Relaxed surfaces of CaSmFeO4 (Aem2)

Miller indices refer to the conventional cell with roughly a = 5.6 Å, b = 5.4 Å, c = 11.9 Å. A slab's termination, or an adsorbate's site, needn't be the most stable one. Unless it was free, the lattice is the bulk crystal's, which may come from another functional.

A (100) slab (4 Ca, 4 Fe, 16 O and 4 Sm atoms), relaxed in r2SCAN+U with the first 12 atoms held:
28
Lattice="5.3552 0 0 -2.6776 5.945 0 0 0 26.5669" pbc="T T F"
O 1.339 2.058 11.506
Sm 4.016 1.681 11.782
Fe -1.339 5.845 11.908
Ca 1.339 4.232 11.986
O -1.339 3.871 12.262
O 0 0.297 13.283
O 2.678 0.297 13.283
O 1.339 3.871 14.305
Ca -1.339 4.232 14.581
Fe 1.339 5.845 14.659
Sm 1.339 1.681 14.785
O 4.016 2.058 15.061
O 2.165 0.121 8.113
O 1.533 3.979 8.804
Ca -1.511 4.254 9.046
Fe 1.096 5.84 9.087
Sm 1.206 1.782 9.257
O 4.151 1.985 9.396
O -2.609 5.82 10.403
O 0.128 5.746 10.7
O -2.55 5.746 15.867
O 0.068 5.82 16.164
O 1.474 1.985 17.171
Sm 3.884 1.782 17.31
Ca 1.167 4.254 17.521
Fe -1.581 5.84 17.48
O -1.144 3.979 17.762
O 4.842 0.121 18.454

A (100) slab (4 Ca, 4 Fe, 16 O and 4 Sm atoms), relaxed in r2SCAN+U with the first 11 atoms held:
28
Lattice="5.3552 0 0 -2.6776 5.945 0 0 0 25.5458" pbc="T T F"
O 1.339 2.058 11.506
Sm 4.016 1.681 11.782
Fe -1.339 5.845 11.908
Ca 1.339 4.232 11.986
O -1.339 3.871 12.262
O 0 0.297 13.283
O 2.678 0.297 13.283
O 1.339 3.871 14.305
Ca -1.339 4.232 14.581
Fe 1.339 5.845 14.659
Sm 1.339 1.681 14.785
O 0.035 0.117 8.043
O 2.643 0.117 8.043
Ca -1.339 4.308 8.95
O 1.339 3.936 9.078
Fe 1.339 5.848 9.085
Sm 1.339 1.687 9.238
O 4.016 2.042 9.535
O 0.053 5.802 10.599
O 2.625 5.802 10.599
O 4.016 2.106 15.096
O 0.034 5.815 16.111
O 2.643 5.815 16.111
Sm 4.016 1.717 17.241
O 1.339 1.984 17.159
Ca 1.339 4.18 17.287
Fe -1.339 5.77 17.546
O -1.339 3.882 17.787

A (010) slab (8 Ca, 8 Fe, 32 O and 8 Sm atoms), relaxed in r2SCAN+U with the first 24 atoms held:
56
Lattice="5.5534 0 0 0 11.8899 0 0 0 26.1703" pbc="T T F"
Fe 1.401 0.1 11.746
Ca 4.075 1.713 11.746
O 1.756 2.074 11.746
O 4.554 3.887 11.746
Sm 1.275 4.264 11.746
Fe 4.153 6.045 11.746
Ca 1.479 7.658 11.746
O 3.798 8.019 11.746
O 1 9.832 11.746
Sm 4.278 10.209 11.746
O 0 0.184 13.085
O 2.777 5.648 13.085
O 0 6.129 13.085
O 2.777 11.593 13.085
Fe 4.153 0.1 14.424
Ca 1.479 1.713 14.424
O 3.798 2.074 14.424
O 1 3.887 14.424
Sm 4.278 4.264 14.424
Fe 1.401 6.045 14.424
Ca 4.075 7.658 14.424
O 1.756 8.019 14.424
O 4.554 9.832 14.424
Sm 1.275 10.209 14.424
O 5.106 5.906 8.002
O 0.447 11.851 8.002
Fe 4.403 0.084 8.992
O 3.831 1.956 9.017
Fe 1.151 6.029 8.992
O 1.723 7.901 9.017
Ca 1.533 1.674 9.179
Sm 4.339 4.165 9.233
Ca 4.021 7.619 9.179
Sm 1.215 10.11 9.233
O 1.047 3.897 9.377
O 4.507 9.842 9.377
O 2.867 5.698 10.227
O 2.686 11.643 10.227
O 5.462 0.246 10.552
O 0.092 6.191 10.552
O 2.849 5.637 15.624
O 2.704 11.582 15.624
O 5.449 0.19 15.938
O 0.104 6.135 15.938
O 1.705 1.998 16.933
Sm 1.275 4.222 16.918
O 3.848 7.943 16.933
Sm 4.279 10.167 16.918
Ca 4.027 1.751 17.027
O 4.533 3.983 16.99
Ca 1.526 7.696 17.027
O 1.02 9.928 16.99
Fe 1.629 0.004 17.166
Fe 3.924 5.949 17.166
O 2.331 5.792 18.163
O 3.222 11.737 18.163

A (113) slab (8 Ca, 8 Fe, 32 O and 8 Sm atoms), relaxed in r2SCAN+U with the first 22 atoms held:
56
Lattice="7.7148 0 0 -2.139 8.2932 0 0 0 26.267" pbc="T T F"
O 1.718 3.819 11.54
Ca 5.441 6.648 11.515
Ca 1.714 6.56 11.605
Fe -0.201 4.097 11.823
Fe 3.638 4.109 11.81
Sm 5.564 1.538 11.9
O 5.576 4.163 11.875
Sm 1.87 1.428 12.013
O 3.507 0.057 12.882
O -0.14 2.475 12.921
O 3.383 5.696 13.01
O 3.717 2.82 13.257
O -1.929 7.974 13.269
O 0.054 5.341 13.376
O 5.716 1.131 14.303
Ca 1.723 3.96 14.278
Ca 5.711 3.872 14.368
Fe -0.079 1.421 14.573
Fe 3.796 1.409 14.586
O 1.859 1.476 14.638
Sm -0.292 7.143 14.664
Sm 3.729 7.034 14.776
O -0.373 4.912 8.105
O 1.849 2.264 8.152
O 5.643 0.54 8.278
Ca 0.064 1.004 8.755
Ca 3.495 0.952 8.848
O 5.446 6.722 8.947
Fe -0.322 6.618 9.045
O 1.602 6.795 8.985
Sm 1.505 4.122 9.137
Fe 3.537 7.167 9.12
Sm 5.632 4.18 9.336
O 3.586 5.127 10.021
O 1.668 0.059 10.242
O -0.508 2.731 10.205
O 3.914 2.354 10.586
O -0.309 5.567 10.631
O 3.609 7.866 10.933
O 5.561 5.795 15.503
O 1.749 8.064 15.645
O -0.411 2.971 15.823
O 4.087 2.753 16.07
O 1.91 5.294 16.095
O 7.665 0.166 16.262
Ca 5.69 1.326 16.952
Ca 2.033 1.316 17.199
Fe 5.614 6.674 17.259
O -0.134 6.874 17.297
Sm 0.073 4.469 17.367
O 3.669 6.818 17.404
Fe 1.777 7.28 17.386
Sm 3.559 4.388 17.481
O 3.948 0.616 18.206
O 1.74 3.313 18.221
O 5.685 4.958 18.174

A (001) slab (4 Ca, 4 Fe, 16 O and 4 Sm atoms), relaxed in r2SCAN+U with the first 10 atoms held:
28
Lattice="5.3552 0 0 0 5.5534 0 0 0 25.8204" pbc="T T F"
O 0 2.777 11.664
O 2.678 2.777 11.664
O 0 0 12.145
O 2.678 0 12.145
Fe 1.339 1.401 12.061
Fe 4.016 4.153 12.061
Ca 4.016 1.479 13.675
Ca 1.339 4.075 13.675
O 1.339 1.756 14.036
O 4.016 3.798 14.036
Ca 1.339 1.617 7.869
Ca 4.016 3.937 7.869
O 4.016 1.715 8.046
O 1.339 3.839 8.046
O 1.339 1.02 9.891
O 4.016 4.534 9.891
Sm 4.016 1.268 10.322
Sm 1.339 4.286 10.322
O 4.016 1.065 15.808
O 1.339 4.487 15.81
Sm 1.339 1.295 16.329
Sm 4.016 4.259 16.328
O -0.001 2.777 17.601
O 2.678 2.777 17.601
Fe 4.016 1.375 17.808
Fe 1.339 4.177 17.808
O 0 0.001 17.895
O 2.678 0.001 17.895
